Relaxed structures: R-3m AgInO2(11-20) on P-3m1 HfS2(0001)

2 cells of AgInO2(11-20) on 6 of HfS2(0001), with [2-201] along [11-20]; the film is strained by −0.3% and −4.0% in the plane and +2.1% along its normal. The learned potential PET-MAD placed the film on the substrate, for up to three pairs of terminations. DFT then relaxed up to 6 Å on each side of the interface, with the rest of the substrate held and the rest of the film rigid, and the same atoms of each slab alone.

The strained slab of R-3m AgInO2(11-20) alone (28 Ag, 28 In and 56 O atoms), relaxed in r2SCAN+rVV10:
112
Lattice="-7.2596 0 0 1.8149 -9.4306 0 0 0 35.84" pbc="T T F"
O -5.12 -8.667 7.06
O -5.935 -5.81 7.061
O -2.397 -3.952 7.06
O -3.212 -1.095 7.061
In -4.165 -4.881 7.188
In -1.443 -0.166 7.188
Ag -0.535 -4.879 7.299
Ag -5.073 -0.165 7.3
In -5.526 -7.239 8.662
In -2.803 -2.524 8.662
O -0.123 -8.256 8.779
O -3.668 -6.223 8.778
O -4.66 -3.541 8.779
O -0.946 -1.507 8.777
Ag -1.896 -7.239 8.884
Ag -6.433 -2.524 8.883
O -5.034 -8.541 10.389
O -6.015 -5.939 10.391
In -4.163 -4.882 10.427
Ag -0.534 -4.883 10.417
O -2.311 -3.826 10.389
O -3.293 -1.224 10.391
Ag -5.071 -0.167 10.417
In -1.441 -0.167 10.427
O -0.112 -8.283 12.069
In -5.523 -7.24 12.069
Ag -1.896 -7.244 12.069
O -3.675 -6.199 12.069
O -4.649 -3.567 12.069
Ag -6.433 -2.528 12.069
In -2.801 -2.525 12.069
O -0.953 -1.484 12.069
O -5.037 -8.556 13.74
O -6.01 -5.925 13.741
In -4.162 -4.883 13.741
Ag -0.535 -4.886 13.741
O -2.314 -3.841 13.74
O -3.288 -1.21 13.741
Ag -5.072 -0.171 13.741
In -1.44 -0.168 13.741
O -0.112 -8.283 15.413
In -5.523 -7.241 15.412
Ag -1.896 -7.244 15.412
O -3.676 -6.199 15.412
O -4.649 -3.567 15.413
Ag -6.433 -2.528 15.412
In -2.801 -2.525 15.412
O -0.953 -1.484 15.412
O -5.037 -8.556 17.084
O -6.01 -5.925 17.084
In -4.162 -4.883 17.084
Ag -0.535 -4.886 17.084
O -2.314 -3.841 17.084
O -3.288 -1.21 17.084
Ag -5.072 -0.171 17.084
In -1.44 -0.168 17.084
O -0.112 -8.283 18.756
In -5.523 -7.241 18.755
Ag -1.896 -7.244 18.755
O -3.676 -6.199 18.755
O -4.649 -3.567 18.756
Ag -6.433 -2.528 18.755
In -2.801 -2.525 18.755
O -0.953 -1.484 18.755
O -5.037 -8.556 20.427
O -6.01 -5.925 20.427
In -4.162 -4.883 20.427
Ag -0.535 -4.886 20.427
O -2.314 -3.841 20.427
O -3.288 -1.21 20.427
Ag -5.072 -0.171 20.427
In -1.44 -0.168 20.427
O -0.112 -8.283 22.099
In -5.523 -7.241 22.099
Ag -1.896 -7.244 22.099
O -3.676 -6.199 22.098
O -4.649 -3.567 22.099
Ag -6.433 -2.528 22.099
In -2.801 -2.525 22.099
O -0.953 -1.484 22.098
O -5.037 -8.556 23.77
O -6.01 -5.925 23.771
In -4.162 -4.883 23.77
Ag -0.535 -4.886 23.77
O -2.314 -3.841 23.77
O -3.288 -1.21 23.771
Ag -5.072 -0.171 23.77
In -1.44 -0.168 23.77
O -0.115 -8.296 25.441
In -5.524 -7.241 25.413
Ag -1.894 -7.239 25.414
O -3.675 -6.184 25.441
O -4.652 -3.581 25.441
Ag -6.431 -2.523 25.414
In -2.802 -2.526 25.413
O -0.952 -1.469 25.441
Ag -0.534 -4.881 26.936
Ag -5.072 -0.166 26.936
O -5.034 -8.586 27.05
O -6.016 -5.897 27.051
O -2.312 -3.871 27.05
O -3.294 -1.182 27.051
In -4.166 -4.882 27.176
In -1.444 -0.167 27.176
Ag -1.891 -7.232 28.554
Ag -6.428 -2.517 28.554
In -5.522 -7.245 28.655
In -2.8 -2.529 28.655
O -0.033 -8.168 28.773
O -3.756 -6.312 28.771
O -4.571 -3.453 28.773
O -1.034 -1.597 28.771
